Relaxed point defects in InN (P42/mnm)

Each is one defect in a periodic cell, named by the atoms that it adds and removes. Nearby atoms may have rearranged, and its site needn't be the most stable one. Unless it was free, the lattice is the bulk crystal's, which may come from another functional.

One interstitial Cu atom (CuIn24N24), relaxed in r2SCAN with the lattice free:
49
Lattice="-5.9836 -6.1023 0 -6.072 6.191 0 0 0 -10.6774" pbc="T T T"
N -4.194 -4.125 -10.663
N -7.838 -1.957 -10.663
In -5.015 -5.017 -8.903
In -7.018 -1.064 -8.903
N -10.873 -1.001 -8.903
N -4.742 -0.904 -8.903
Cu -3.024 0.01 -8.903
N -1.306 0.925 -8.903
N -7.231 1.111 -8.903
In -5.122 1.471 -8.903
In -6.998 4.741 -8.903
N -4.194 -4.125 -7.143
N -7.838 -1.957 -7.143
In -4.08 -1.939 -7.083
In -10.039 -1.79 -7.081
In -8.066 1.899 -7.081
In -1.969 1.96 -7.083
N -4.186 2.132 -7.095
N -7.935 4.08 -7.095
In -4.955 -4.959 -5.317
In -7.078 -1.122 -5.317
N -10.92 -0.956 -5.331
N -4.885 -1.015 -5.341
N -1.164 1.036 -5.341
N -7.184 1.065 -5.331
In -4.986 1.191 -5.347
In -7.134 5.021 -5.347
N -4.116 -4.081 -3.564
N -7.916 -2.001 -3.564
In -10.112 -1.862 -3.564
In -4.06 -1.885 -3.564
In -1.989 1.905 -3.564
In -7.992 1.971 -3.564
N -4.179 2.043 -3.564
N -7.942 4.169 -3.564
In -4.955 -4.959 -1.812
In -7.078 -1.122 -1.812
N -10.92 -0.956 -1.797
N -4.885 -1.015 -1.787
N -1.164 1.036 -1.787
N -7.184 1.065 -1.797
In -4.986 1.191 -1.781
In -7.134 5.021 -1.781
In -4.08 -1.939 -0.046
In -10.039 -1.79 -0.047
In -8.066 1.899 -0.047
In -1.969 1.96 -0.046
N -4.186 2.132 -0.034
N -7.935 4.08 -0.034
